Relaxed surfaces of MnFe14Co (Cmmm)

Miller indices refer to the conventional cell with roughly a = 5.7 Å, b = 8.0 Å, c = 8.0 Å. A slab's termination, or an adsorbate's site, needn't be the most stable one. Unless it was free, the lattice is the bulk crystal's, which may come from another functional.

A (111) slab (3 Co, 42 Fe and 3 Mn atoms, net moment 131.5 μB), relaxed in r2SCAN with the first 16 atoms held:
48
Lattice="4.9835 0 0 1.6471 9.3719 0 0 0 24.5161" pbc="T T F"
Fe 0.824 1.18 11.248
Co 3.315 1.18 11.248
Fe 5.01 3.531 11.222
Fe 1.647 5.866 11.248
Fe 4.139 5.866 11.248
Fe 5.77 8.216 11.208
Fe 2.508 3.516 11.288
Fe 3.267 8.201 11.274
Mn 0 0 13.282
Fe 2.492 0 13.282
Fe 1.62 2.324 13.302
Fe 4.122 2.374 13.256
Fe 0.824 4.686 13.282
Fe 3.315 4.686 13.282
Fe 2.508 6.998 13.308
Fe 5.01 7.048 13.262
Fe 0.715 1.157 7.127
Fe 2.543 3.622 7.141
Fe 4.132 5.807 7.225
Fe 1.665 5.927 7.199
Fe 3.274 8.183 7.213
Fe 5.778 8.256 7.227
Fe 3.227 1.193 7.279
Co 5.022 3.522 7.331
Fe 0.016 0.036 9.197
Fe 4.142 2.347 9.218
Mn 1.659 2.368 9.156
Fe 3.271 4.682 9.234
Fe 5.778 4.737 9.203
Fe 2.466 7.045 9.227
Fe 4.951 7.033 9.204
Fe 4.146 9.354 9.242
Fe 3.353 1.171 15.277
Fe 2.502 3.51 15.304
Fe 4.984 3.507 15.295
Fe 1.643 5.835 15.317
Fe 4.156 5.886 15.335
Co 3.309 8.21 15.275
Fe 0.845 1.156 15.353
Fe 5.777 8.17 15.384
Fe 2.449 0.009 17.229
Fe 2.555 7.059 17.174
Fe 1.687 2.329 17.303
Fe 4.168 2.347 17.301
Fe 0.874 4.597 17.261
Fe 3.361 4.694 17.314
Fe 6.585 9.355 17.363
Mn 5.042 6.991 17.74

A (001) slab (2 Co, 28 Fe and 2 Mn atoms, net moment 87 μB), relaxed in r2SCAN with the first 16 atoms held:
32
Lattice="4.9835 0 0 -1.6471 4.7034 0 0 0 28.4724" pbc="T T F"
Fe 0 0 11.193
Fe 2.492 0 11.193
Fe -0.824 2.352 11.193
Fe 1.668 2.352 11.193
Fe 3.363 1.149 13.226
Fe 0.861 1.214 13.206
Fe 2.475 3.49 13.206
Fe -0.027 3.554 13.226
Mn 0 0 15.246
Fe 2.492 0 15.246
Fe -0.824 2.352 15.246
Co 1.668 2.352 15.246
Fe 3.363 1.149 17.266
Fe 0.861 1.214 17.286
Fe 2.475 3.49 17.286
Fe -0.027 3.554 17.266
Mn 0 0 6.71
Co 1.668 2.352 7.204
Fe 2.492 0 7.295
Fe -0.824 2.352 7.295
Fe 0.843 1.189 9.11
Fe 2.493 3.514 9.11
Fe 3.352 1.158 9.204
Fe -0.015 3.546 9.204
Fe 0 0 19.3
Fe 2.492 0 19.291
Fe -0.824 2.352 19.291
Fe 1.668 2.352 19.31
Fe 0.833 1.175 21.278
Fe 3.327 1.175 21.278
Fe 0.009 3.529 21.278
Fe 2.503 3.528 21.278

A (010) slab (3 Co, 42 Fe and 3 Mn atoms, net moment 131.6 μB), relaxed in r2SCAN with the first 16 atoms held:
48
Lattice="5.7666 0 0 0 8.1062 0 0 0 24.4877" pbc="T T F"
Co 0 0 11.205
Mn 2.883 0 11.205
Fe 1.395 2.04 11.205
Fe 4.371 2.04 11.205
Fe 0 4.053 11.205
Fe 2.883 4.053 11.205
Fe 1.395 6.066 11.205
Fe 4.371 6.066 11.205
Fe 1.442 0 13.237
Fe 4.325 0 13.237
Fe 2.883 2.02 13.191
Fe 1.442 4.053 13.237
Fe 4.325 4.053 13.237
Fe 2.883 6.086 13.191
Fe 0 2.02 13.283
Fe 0 6.086 13.283
Mn 0 0 6.809
Co 2.883 0 7.243
Fe 1.517 2.054 7.229
Fe 4.25 2.054 7.229
Fe 0 4.053 7.161
Fe 2.883 4.053 7.212
Fe 1.517 6.052 7.229
Fe 4.25 6.052 7.229
Fe 1.417 0 9.11
Fe 4.35 0 9.11
Fe 0 2.027 9.139
Fe 0 6.079 9.139
Fe 2.883 2.023 9.244
Fe 1.435 4.053 9.189
Fe 4.331 4.053 9.189
Fe 2.883 6.084 9.244
Mn 0 0 15.345
Co 2.883 0 15.257
Fe 1.482 2.037 15.263
Fe 4.285 2.037 15.263
Fe 0 4.053 15.251
Fe 2.883 4.053 15.259
Fe 1.482 6.07 15.263
Fe 4.285 6.07 15.263
Fe 0 1.985 17.207
Fe 1.396 4.053 17.245
Fe 4.371 4.053 17.245
Fe 0 6.121 17.207
Fe 1.567 0 17.301
Fe 4.2 0 17.301
Fe 2.883 2.076 17.286
Fe 2.883 6.03 17.286

A (113) slab (5 Co, 70 Fe and 5 Mn atoms, net moment 221.4 μB), relaxed in r2SCAN with the first 32 atoms held:
80
Lattice="4.9835 0 0 -0.0422 16.273 0 0 0 24.8617" pbc="T T F"
Fe 4.122 0.036 10.631
Fe 1.674 8.166 10.643
Mn 1.647 4.078 10.662
Fe 4.139 4.078 10.662
Fe 4.155 8.12 10.693
Fe 1.626 12.215 10.662
Fe 4.118 12.215 10.662
Fe 1.578 16.263 10.681
Fe 0.824 2.039 11.834
Co 3.315 2.039 11.834
Fe 0.786 6.147 11.826
Fe 3.267 6.081 11.841
Fe 0.802 10.176 11.834
Fe 3.294 10.176 11.834
Fe 0.819 14.204 11.841
Fe 3.321 14.27 11.826
Mn 0 0 13.005
Fe 2.492 0 13.005
Fe 2.508 4.042 13.036
Fe 0.027 4.088 12.986
Fe -0.021 8.136 13.005
Fe 2.471 8.136 13.005
Fe 2.433 12.231 12.974
Fe 4.914 12.185 13.024
Fe 1.62 2.003 14.184
Fe 4.122 2.069 14.169
Fe 1.647 6.097 14.177
Fe 4.139 6.097 14.177
Fe 4.155 10.126 14.184
Fe 1.674 10.192 14.169
Co 1.626 14.234 14.177
Fe 4.118 14.234 14.177
Fe 1.849 2.006 7.207
Fe 4.346 2.031 7.213
Fe 1.777 6.16 7.222
Fe 4.234 10.432 7.189
Fe 1.827 14.262 7.223
Fe 4.328 14.28 7.212
Fe 4.267 5.926 7.268
Co 1.723 10.208 7.337
Mn 3.264 8.193 8.098
Fe 0.764 4.067 8.235
Fe 0.796 0.008 8.289
Fe 3.294 0.012 8.268
Fe 3.249 4.008 8.329
Fe 0.777 12.238 8.283
Fe 3.264 12.303 8.324
Fe 0.776 8.141 8.367
Fe 2.512 1.989 9.507
Fe 0.032 2.06 9.496
Co -0.006 6.1 9.501
Fe 2.497 6.132 9.465
Fe 2.447 10.225 9.489
Fe 4.922 10.176 9.488
Fe -0.036 14.259 9.5
Fe 2.455 14.269 9.51
Fe 3.338 0.017 15.327
Fe 0.804 4.054 15.337
Fe 3.3 4.058 15.347
Fe 3.266 8.113 15.343
Fe 0.786 12.216 15.322
Fe 0.781 8.137 15.376
Mn 3.263 12.191 15.375
Fe 0.793 16.244 15.374
Fe 2.516 2.031 16.549
Fe 2.528 6.027 16.507
Co -0.003 10.195 16.489
Fe 2.465 14.304 16.541
Fe 0.023 2.03 16.567
Fe 0.034 6.082 16.572
Fe 2.473 10.109 16.604
Fe 4.938 14.188 16.578
Fe 4.02 8.29 17.52
Fe 1.545 12.246 17.548
Fe 1.462 0.049 17.63
Fe 3.949 4.036 17.622
Fe 1.455 4.066 17.626
Fe 3.92 16.246 17.613
Fe 4.048 12.087 17.716
Mn 1.519 7.942 17.859

A (131) slab (5 Co, 70 Fe and 5 Mn atoms, net moment 220.7 μB), relaxed in r2SCAN with the first 32 atoms held:
80
Lattice="9.5156 0 0 -4.3572 8.5062 0 0 0 24.9232" pbc="T T F"
Mn 0 0 10.699
Fe 4.758 0 10.699
Fe 6.033 2.141 10.741
Fe 1.287 2.173 10.684
Fe -2.179 4.253 10.699
Fe 2.579 4.253 10.699
Fe 3.871 6.334 10.714
Fe -0.875 6.365 10.657
Fe 4.717 3.929 11.85
Fe 2.589 8.139 11.835
Fe 3.453 1.769 11.873
Fe 8.211 1.769 11.873
Fe -0.041 3.904 11.911
Fe 1.274 6.022 11.873
Co 6.032 6.022 11.873
Fe -2.168 8.114 11.896
Fe 0.872 1.396 13.005
Fe 2.148 3.537 13.047
Mn 6.906 3.537 13.047
Fe -1.323 5.71 13.032
Fe -0.031 7.79 13.047
Fe 4.727 7.79 13.047
Fe 5.619 1.365 13.062
Fe 3.423 5.679 13.088
Fe 3.022 1.053 14.22
Co 7.779 1.053 14.22
Fe -0.421 3.145 14.243
Fe 4.336 3.17 14.182
Fe 0.843 5.306 14.22
Fe 5.601 5.306 14.22
Fe 2.107 7.467 14.197
Fe -2.651 7.442 14.258
Fe 2.928 0.912 7.231
Fe 7.635 0.919 7.248
Fe 5.299 5.375 7.223
Fe -0.417 2.952 7.29
Fe 4.301 3.012 7.295
Fe 0.738 5.189 7.256
Fe 2.058 7.283 7.262
Co -2.697 7.368 7.402
Mn -1.76 5.002 8.126
Fe 5.19 0.724 8.32
Fe 0.448 0.761 8.281
Fe 1.785 2.845 8.319
Fe 3.002 4.995 8.316
Fe -0.43 7.146 8.34
Fe 6.503 2.803 8.405
Fe 4.265 7.169 8.41
Fe 7.308 0.383 9.536
Co -0.879 2.474 9.545
Fe 3.881 2.475 9.543
Fe 0.411 4.576 9.521
Fe 5.186 4.591 9.481
Fe -3.058 6.702 9.541
Fe 1.697 6.725 9.539
Fe 2.563 0.355 9.566
Fe -1.73 4.95 15.337
Fe 5.181 0.715 15.423
Fe 0.439 0.754 15.376
Fe 1.733 2.834 15.389
Fe 6.49 2.821 15.443
Fe 3.019 4.916 15.371
Fe -0.445 7.096 15.388
Mn 4.294 7.104 15.423
Fe 2.584 0.315 16.623
Fe 7.296 0.34 16.624
Fe -0.906 2.453 16.646
Fe 3.854 2.479 16.572
Fe 0.396 4.57 16.59
Co 5.163 4.579 16.56
Fe -3.032 6.67 16.61
Fe 1.763 6.661 16.566
Fe 4.921 0.005 17.633
Fe 0.054 0.099 17.61
Fe -2.108 4.448 17.588
Fe 2.634 4.386 17.648
Fe 1.382 2.24 17.66
Fe -0.795 6.506 17.671
Fe 4.036 6.407 17.761
Mn 6.113 2.27 17.909

A (011) slab (4 Co, 56 Fe and 4 Mn atoms, net moment 178.7 μB), relaxed in r2SCAN with the first 32 atoms held:
64
Lattice="5.7666 0 0 0 11.4803 0 0 0 24.372" pbc="T T F"
Fe 1.442 1.439 10.02
Fe 4.325 1.439 10.02
Fe 1.395 4.319 10.029
Fe 4.371 4.319 10.029
Fe 1.442 7.179 10.02
Fe 4.325 7.179 10.02
Fe 1.488 10.04 10.01
Fe 4.278 10.04 10.01
Fe 2.883 2.898 11.418
Fe 0 8.647 11.427
Mn 0 0 11.455
Co 2.883 0 11.455
Fe 0 2.833 11.483
Fe 0 5.74 11.455
Fe 2.883 5.74 11.455
Fe 2.883 8.582 11.492
Fe 1.488 1.441 12.899
Fe 4.278 1.441 12.899
Fe 1.442 4.301 12.89
Fe 4.325 4.301 12.89
Fe 1.395 7.161 12.88
Fe 4.371 7.161 12.88
Fe 1.442 10.041 12.89
Fe 4.325 10.041 12.89
Fe 0 0.02 14.288
Fe 0 2.862 14.325
Fe 2.883 2.862 14.325
Fe 2.883 5.769 14.297
Co 0 8.602 14.325
Mn 2.883 8.602 14.325
Fe 0 5.704 14.362
Fe 2.883 11.435 14.353
Fe 1.341 1.377 7.194
Fe 4.426 1.377 7.194
Fe 1.338 4.378 7.185
Fe 4.428 4.378 7.185
Fe 1.426 7.182 7.215
Fe 4.341 7.182 7.215
Fe 1.423 10.043 7.22
Fe 4.344 10.043 7.22
Fe 2.883 0.043 8.535
Mn 2.883 2.897 8.53
Co 0 2.873 8.554
Fe 2.883 5.703 8.554
Fe 0 5.769 8.571
Fe 0 8.615 8.572
Fe 2.883 8.599 8.552
Fe 0 11.461 8.603
Fe 1.445 1.432 15.765
Fe 4.322 1.432 15.765
Fe 1.457 4.31 15.786
Fe 4.31 4.31 15.786
Fe 1.425 7.136 15.809
Fe 4.342 7.136 15.809
Fe 1.405 10.04 15.785
Fe 4.362 10.04 15.785
Fe 0 0.007 17.115
Fe 2.883 0.026 17.121
Fe 0 2.84 17.107
Fe 2.883 2.868 17.142
Co 2.883 5.688 17.059
Fe 2.883 8.627 17.082
Fe 0 8.613 17.169
Mn 0 5.697 17.443

A (132) slab (5 Co, 70 Fe and 5 Mn atoms, net moment 223.5 μB), relaxed in r2SCAN with the first 32 atoms held:
80
Lattice="9.5156 0 0 0.8847 9.5162 0 0 0 24.2369" pbc="T T F"
Fe 1.305 0.321 10.287
Fe 6.063 0.321 10.287
Mn 1.747 5.079 10.287
Fe 6.505 5.079 10.287
Fe 3.482 1.409 10.773
Fe 8.228 1.472 10.788
Fe 3.936 6.228 10.802
Fe 8.694 6.166 10.78
Co 0.874 2.54 11.337
Fe 5.631 2.54 11.337
Fe 1.316 7.298 11.337
Fe 6.074 7.298 11.337
Fe 3.034 3.607 11.885
Fe 7.781 3.67 11.9
Fe 3.454 8.429 11.893
Fe 8.211 8.367 11.871
Mn 0 0 12.386
Fe 4.758 0 12.386
Fe 0.442 4.758 12.386
Fe 5.2 4.758 12.386
Fe 2.189 1.149 12.9
Fe 6.946 1.087 12.878
Fe 2.62 5.846 12.871
Fe 7.366 5.909 12.886
Fe 4.326 2.219 13.435
Fe 9.084 2.219 13.435
Fe 4.769 6.977 13.435
Co 9.527 6.977 13.435
Fe 1.707 3.35 13.992
Fe 6.464 3.288 13.969
Fe 2.172 8.044 13.983
Fe 6.918 8.107 13.998
Fe 8.441 7.851 7.233
Fe 8.061 3.08 7.251
Co 3.381 3.192 7.32
Fe 3.731 7.701 7.25
Fe 0.818 4.188 7.745
Fe 5.592 4.186 7.704
Fe 5.998 8.964 7.719
Fe 1.224 8.866 7.76
Mn 2.586 0.663 7.912
Fe 7.792 5.388 8.149
Fe 7.339 0.628 8.177
Fe 3.07 5.388 8.168
Fe 9.562 1.712 8.645
Fe 5.282 6.474 8.649
Fe 10.003 6.53 8.624
Fe 4.785 1.775 8.695
Fe 2.188 2.834 9.257
Fe 6.915 2.86 9.264
Co 2.612 7.607 9.276
Fe 7.362 7.615 9.27
Fe 4.763 8.714 9.743
Fe 9.077 3.923 9.761
Fe 4.326 3.992 9.8
Fe 9.524 8.73 9.797
Fe 3.899 4.448 14.486
Mn 8.653 4.456 14.533
Fe 4.34 9.204 14.481
Fe 9.08 9.185 14.544
Fe 0.874 0.764 14.918
Fe 5.633 0.828 14.994
Fe 6.108 5.528 14.991
Fe 1.335 5.586 14.976
Co 7.803 1.917 15.537
Fe 2.967 1.907 15.572
Fe 3.458 6.653 15.584
Fe 8.21 6.717 15.555
Fe 0.486 2.959 16.092
Fe 5.14 3.012 16.098
Fe 0.882 7.781 16.12
Fe 5.612 7.76 16.068
Fe 2.658 4.225 16.538
Fe 3.079 8.966 16.519
Fe 7.322 4.072 16.597
Mn 7.825 9.017 16.806
Fe 9.628 5.263 16.937
Fe 4.386 0.538 16.97
Fe 9.335 0.601 16.963
Fe 4.956 5.321 17.018

A (112) slab (4 Co, 56 Fe and 4 Mn atoms, net moment 176 μB), relaxed in r2SCAN with the first 24 atoms held:
64
Lattice="4.9835 0 0 -1.6893 12.4177 0 0 0 25.829" pbc="T T F"
Fe 0.786 8.442 10.943
Fe 1.62 2.189 10.99
Fe 4.122 2.251 10.964
Fe 3.267 8.407 11
Fe 0.824 4.427 11.746
Fe 3.315 4.427 11.746
Co -0.021 10.636 11.746
Fe 2.471 10.636 11.746
Fe 0.861 0.412 12.548
Fe 3.363 0.448 12.491
Fe 2.508 6.603 12.528
Fe 0.027 6.665 12.501
Fe 0 2.646 13.281
Fe 2.492 2.646 13.281
Fe -0.845 8.855 13.281
Mn 1.647 8.855 13.281
Fe 4.122 4.879 14.013
Fe 0.786 11.106 14.034
Fe 1.62 4.844 14.071
Fe 3.267 11.044 14.061
Fe 1.668 0.864 14.816
Fe 4.16 0.864 14.816
Fe 0.824 7.073 14.816
Co 3.315 7.073 14.816
Mn 1.743 3.62 6.974
Fe 0.94 9.736 7.25
Fe 3.424 9.745 7.241
Fe 4.229 3.383 7.334
Fe 2.41 12.006 7.832
Fe 3.291 5.689 7.894
Fe -0.08 11.917 7.945
Fe 0.818 5.81 7.955
Fe 0.777 1.794 8.592
Co 3.253 1.731 8.718
Fe -0.065 7.989 8.671
Fe 2.424 7.956 8.655
Fe 0.029 3.998 9.448
Fe 2.507 3.962 9.435
Fe 1.687 10.23 9.444
Fe -0.821 10.162 9.482
Mn 0 0.022 10.187
Fe 1.646 6.208 10.21
Fe 4.133 6.209 10.193
Fe 0.792 12.402 10.216
Fe 0.862 3.043 15.583
Fe 3.367 3.092 15.586
Fe 0.024 9.304 15.567
Fe 2.505 9.264 15.633
Fe 2.465 5.302 16.322
Fe -0.873 11.509 16.333
Fe 1.616 11.517 16.333
Mn -0.04 5.27 16.378
Fe 0.048 1.306 17.128
Fe -0.81 7.57 17.089
Fe 2.539 1.351 17.157
Fe 1.665 7.479 17.175
Co 1.612 3.572 17.766
Fe 0.803 9.752 17.876
Fe 3.292 9.762 17.905
Fe 4.1 3.444 17.956
Fe 3.284 5.773 18.479
Fe -0.164 11.983 18.545
Fe 2.315 11.981 18.54
Fe 0.81 5.658 18.672

A (110) slab (3 Co, 42 Fe and 3 Mn atoms, net moment 132.3 μB), relaxed in r2SCAN with the first 16 atoms held:
48
Lattice="4.9835 0 0 0 8.1062 0 0 0 27.241" pbc="T T F"
Mn 0 0 11.843
Fe 2.492 0 11.843
Fe 0 4.053 11.843
Fe 2.492 4.053 11.843
Fe 3.363 2.02 12.993
Fe 3.363 6.086 12.993
Fe 0.861 2.04 13.057
Fe 0.861 6.066 13.057
Co 1.668 0 14.195
Fe 4.16 0 14.195
Fe 1.668 4.053 14.195
Fe 4.16 4.053 14.195
Fe 2.475 2.04 15.333
Fe 2.475 6.066 15.333
Fe 4.956 2.02 15.398
Fe 4.956 6.086 15.398
Mn 1.396 0 6.917
Fe 1.439 4.053 7.216
Fe 3.918 4.053 7.217
Fe 3.883 0 7.338
Fe 0.025 2.046 8.269
Fe 2.511 2.011 8.29
Fe 0.025 6.06 8.269
Fe 2.511 6.095 8.29
Fe 0.826 0 9.426
Co 3.306 0 9.548
Fe 0.798 4.053 9.507
Fe 3.283 4.053 9.497
Fe 4.12 2.042 10.639
Fe 4.12 6.064 10.639
Fe 1.621 2.012 10.695
Fe 1.621 6.095 10.695
Fe 0.853 0 16.53
Fe 0.848 4.053 16.542
Fe 3.338 4.053 16.529
Mn 3.341 0 16.566
Fe 1.727 2.015 17.699
Fe 4.213 2.056 17.744
Fe 4.213 6.05 17.744
Fe 1.727 6.091 17.699
Co 0.013 0 18.869
Fe 2.478 4.053 18.906
Fe 2.516 0 18.993
Fe 0 4.053 18.971
Fe 1.009 1.937 19.961
Fe 3.498 2.093 20.008
Fe 3.498 6.014 20.008
Fe 1.009 6.169 19.961

A (221) slab (5 Co, 70 Fe and 5 Mn atoms, net moment 221.1 μB), relaxed in r2SCAN with the first 28 atoms held:
80
Lattice="4.9835 0 0 1.6471 16.8809 0 0 0 25.6241" pbc="T T F"
Mn 0 0 11.116
Fe 2.492 0 11.116
Fe 0.824 8.44 11.116
Co 3.315 8.44 11.116
Fe 4.122 6.164 11.641
Fe 1.62 6.165 11.708
Fe 2.508 14.583 11.714
Fe 5.01 14.621 11.657
Fe 2.492 3.893 12.246
Fe 4.983 3.893 12.246
Fe 3.315 12.333 12.246
Fe 5.807 12.333 12.246
Fe 3.363 1.62 12.783
Fe 1.62 10.045 12.834
Fe 4.122 10.083 12.778
Fe 0.861 1.621 12.85
Fe 2.492 7.785 13.375
Mn 4.983 7.785 13.375
Co 3.315 16.226 13.375
Fe 5.807 16.226 13.375
Fe 3.363 5.525 13.916
Fe 4.122 13.949 13.899
Fe 0.861 5.488 13.972
Fe 1.62 13.951 13.967
Fe 1.668 3.237 14.504
Fe 4.16 3.237 14.504
Fe 2.492 11.678 14.504
Fe 4.983 11.678 14.504
Fe 6.503 15.957 7.269
Fe 4.005 16.051 7.31
Fe 1.484 5.208 7.843
Fe 3.976 5.264 7.845
Fe 2.434 13.691 7.776
Fe 4.927 13.759 7.758
Fe 2.435 2.898 8.315
Fe 4.948 2.994 8.273
Fe 3.241 11.398 8.349
Fe 5.727 11.48 8.367
Mn 1.512 8.977 8.501
Fe 0.86 0.728 8.812
Co 3.349 0.693 8.897
Fe 4.014 9.086 8.985
Fe 5.044 6.836 9.4
Fe 5.742 15.284 9.414
Fe 2.544 6.812 9.453
Fe 3.249 15.299 9.454
Fe 0.796 4.545 10.013
Fe 3.281 4.535 9.998
Fe 1.633 13.008 10.002
Fe 4.117 13.001 9.99
Fe 4.128 2.304 10.524
Fe 2.455 10.675 10.526
Fe 4.967 10.715 10.534
Fe 1.629 2.264 10.573
Fe 2.493 0.995 15.043
Fe 3.357 9.393 15.044
Fe 4.974 0.957 15.102
Fe 5.839 9.406 15.125
Co 1.689 7.134 15.576
Fe 2.498 15.58 15.625
Fe 4.172 7.105 15.685
Mn 4.983 15.575 15.684
Fe 4.914 4.82 16.225
Fe 2.436 4.865 16.202
Fe 5.853 13.248 16.2
Fe 3.377 13.297 16.168
Fe 0.874 2.568 16.772
Fe 3.373 2.618 16.782
Fe 1.638 11.005 16.8
Fe 4.12 10.987 16.756
Fe 1.76 0.273 17.227
Fe 2.525 8.706 17.265
Fe 4.272 0.332 17.373
Fe 5.002 8.72 17.364
Fe 1.047 6.457 17.672
Co 1.646 14.871 17.739
Fe 4.156 14.811 17.948
Mn 3.539 6.339 18.074
Fe 2.604 12.713 18.347
Fe 5.084 12.522 18.367

A (101) slab (5 Co, 70 Fe and 5 Mn atoms, net moment 221.7 μB), relaxed in r2SCAN with the first 32 atoms held:
80
Lattice="8.1293 0 0 0 9.9481 0 0 0 24.9021" pbc="T T F"
Fe 0 2.525 10.638
Fe 4.065 7.477 10.622
Mn 0 0 10.668
Co 4.065 0 10.668
Fe 4.065 2.471 10.714
Fe 0 4.974 10.668
Fe 4.065 4.974 10.668
Fe 0 7.423 10.698
Fe 1.986 1.646 11.839
Fe 6.143 1.646 11.839
Fe 2.032 4.138 11.843
Fe 6.097 4.138 11.843
Fe 2.078 6.631 11.846
Fe 6.051 6.631 11.846
Fe 2.032 9.112 11.843
Fe 6.097 9.112 11.843
Fe 4.065 0.854 12.987
Fe 0 3.303 13.017
Fe 4.065 3.303 13.017
Fe 0 5.806 12.972
Fe 4.065 5.752 13.047
Co 0 8.277 13.017
Mn 4.065 8.277 13.017
Fe 0 0.8 13.063
Fe 2.032 2.467 14.192
Fe 6.097 2.467 14.192
Fe 1.986 4.959 14.196
Fe 6.143 4.959 14.196
Fe 2.032 7.441 14.192
Fe 6.097 7.441 14.192
Fe 2.078 9.923 14.188
Fe 6.051 9.923 14.188
Fe 2.104 0.152 7.212
Fe 6.025 0.152 7.212
Fe 1.762 2.656 7.228
Fe 6.367 2.656 7.228
Fe 2.04 5.154 7.233
Fe 6.09 5.154 7.233
Fe 2.03 7.632 7.225
Fe 6.1 7.632 7.225
Mn 4.065 1.696 8.095
Fe 0 9.126 8.2
Fe 0 4.147 8.322
Fe 4.065 4.206 8.318
Fe 0 6.618 8.275
Fe 4.065 6.615 8.28
Fe 4.065 9.081 8.335
Co 0 1.627 8.407
Fe 2.075 0.851 9.481
Fe 6.054 0.851 9.481
Fe 2.069 3.335 9.488
Fe 6.06 3.335 9.488
Fe 2.028 5.83 9.511
Fe 6.102 5.83 9.511
Fe 1.99 8.317 9.502
Fe 6.14 8.317 9.502
Fe 4.065 1.621 15.344
Co 4.065 6.605 15.342
Fe 0 9.113 15.325
Fe 0 1.618 15.376
Fe 0 4.045 15.351
Fe 4.065 4.124 15.391
Mn 0 6.562 15.41
Fe 4.065 9.07 15.4
Fe 2.039 0.833 16.567
Fe 6.091 0.833 16.567
Fe 2.06 3.319 16.576
Fe 6.07 3.319 16.576
Fe 2.115 5.819 16.612
Fe 6.014 5.819 16.612
Fe 1.978 8.284 16.573
Fe 6.151 8.284 16.573
Co 0 4.849 17.454
Fe 4.065 2.196 17.605
Fe 0 2.393 17.64
Fe 4.065 7.251 17.585
Fe 4.065 9.709 17.645
Fe 0 9.77 17.612
Fe 0 7.252 17.812
Mn 4.065 4.701 17.927

A (130) slab (5 Co, 70 Fe and 5 Mn atoms, net moment 220.1 μB), relaxed in r2SCAN with the first 32 atoms held:
80
Lattice="8.1062 0 0 0 9.5573 0 0 0 25.9096" pbc="T T F"
Co 0 1.729 10.819
Fe 4.053 1.729 10.819
Fe 0 6.507 10.819
Fe 4.053 6.507 10.819
Fe 2.04 0.466 11.412
Fe 6.066 0.466 11.412
Fe 2.02 5.183 11.39
Fe 6.086 5.183 11.39
Fe 0 3.898 12.045
Fe 4.053 3.898 12.045
Mn 0 8.676 12.045
Fe 4.053 8.676 12.045
Fe 2.02 2.613 12.7
Fe 6.086 2.613 12.7
Fe 2.04 7.33 12.678
Fe 6.066 7.33 12.678
Fe 0 1.288 13.271
Fe 4.053 1.288 13.271
Co 0 6.067 13.271
Fe 4.053 6.067 13.271
Fe 2.02 9.521 13.843
Fe 6.086 9.521 13.843
Fe 2.04 4.804 13.865
Fe 6.066 4.804 13.865
Mn 0 3.457 14.497
Fe 4.053 3.457 14.497
Fe 0 8.236 14.497
Fe 4.053 8.236 14.497
Fe 2.04 2.111 15.13
Fe 6.066 2.111 15.13
Fe 2.02 6.951 15.152
Fe 6.086 6.951 15.152
Mn 0 0.125 7.049
Fe 0 5.094 7.237
Fe 4.053 0.051 7.35
Fe 4.053 4.769 7.355
Fe 1.941 3.402 7.787
Fe 6.165 3.402 7.787
Fe 2.008 8.091 7.821
Fe 6.098 8.091 7.821
Fe 4.053 2.276 8.418
Fe 0 2.164 8.519
Co 0 7.014 8.49
Fe 4.053 7.005 8.455
Fe 2.059 0.844 8.822
Fe 6.048 0.844 8.822
Fe 2.04 5.665 8.849
Fe 6.066 5.665 8.849
Fe 0 9.172 9.545
Mn 0 4.372 9.578
Fe 4.053 4.352 9.623
Fe 4.053 9.125 9.624
Fe 2.035 2.998 10.219
Fe 6.071 2.998 10.219
Fe 2.01 7.825 10.242
Fe 6.097 7.825 10.242
Co 0 0.854 15.713
Fe 4.053 0.852 15.711
Fe 4.053 5.642 15.719
Fe 0 5.658 15.726
Fe 2.029 4.293 16.275
Fe 6.077 4.293 16.275
Fe 2.03 9.12 16.305
Fe 6.077 9.12 16.305
Fe 0 3.006 17.046
Fe 4.053 3.027 17.045
Fe 4.053 7.805 17.071
Mn 0 7.812 17.158
Fe 2.043 1.674 17.509
Fe 6.063 1.674 17.509
Fe 2.041 6.387 17.515
Fe 6.066 6.387 17.515
Co 0 5.201 18.026
Fe 4.053 0.51 18.136
Fe 0 0.569 18.147
Fe 4.053 5.247 18.143
Fe 1.981 3.89 18.592
Fe 6.125 3.89 18.592
Fe 2.059 8.636 18.598
Fe 6.047 8.636 18.598

A (021) slab (3 Co, 42 Fe and 3 Mn atoms, net moment 133.7 μB), relaxed in r2SCAN with the first 16 atoms held:
48
Lattice="5.7666 0 0 -2.8833 9.0682 0 0 0 24.3103" pbc="T T F"
Co 0 1.822 10.773
Mn 2.883 1.822 10.773
Fe -1.442 6.356 10.773
Fe 1.442 6.356 10.773
Fe 0 8.194 11.644
Fe 1.395 3.646 11.688
Fe 4.371 3.646 11.688
Fe 2.883 8.153 11.726
Fe 1.442 0.911 12.59
Fe 4.325 0.911 12.59
Fe 0 5.445 12.59
Fe 2.883 5.445 12.59
Fe 0 2.696 13.537
Fe 2.883 2.737 13.455
Fe -1.395 7.244 13.492
Fe 1.395 7.244 13.492
Mn 0.001 3.473 6.925
Co 2.885 3.542 7.322
Fe -1.434 8.08 7.266
Fe 1.437 8.08 7.266
Fe 0.001 0.894 7.988
Fe 2.884 0.918 8.042
Fe -1.457 5.404 8.041
Fe 1.459 5.404 8.041
Fe 1.408 2.738 8.935
Fe 4.36 2.738 8.935
Fe 0.001 7.243 8.96
Fe 2.884 7.231 8.96
Fe 0.001 4.56 9.827
Fe 1.402 0.002 9.857
Fe 4.365 0.002 9.857
Fe 2.884 4.52 9.913
Fe 1.443 4.525 14.406
Fe 4.322 4.525 14.406
Co -0.001 9.055 14.407
Mn 2.883 9.045 14.459
Fe 1.485 1.828 15.317
Fe 4.28 1.828 15.317
Fe -0.001 6.318 15.323
Fe 2.882 6.379 15.308
Fe 2.882 3.653 16.246
Fe -0.001 3.61 16.266
Fe -1.37 8.147 16.278
Fe 1.368 8.147 16.277
Fe -0.001 0.958 16.983
Fe -1.437 5.501 17.022
Fe 1.434 5.501 17.022
Fe 2.882 1.013 17.066
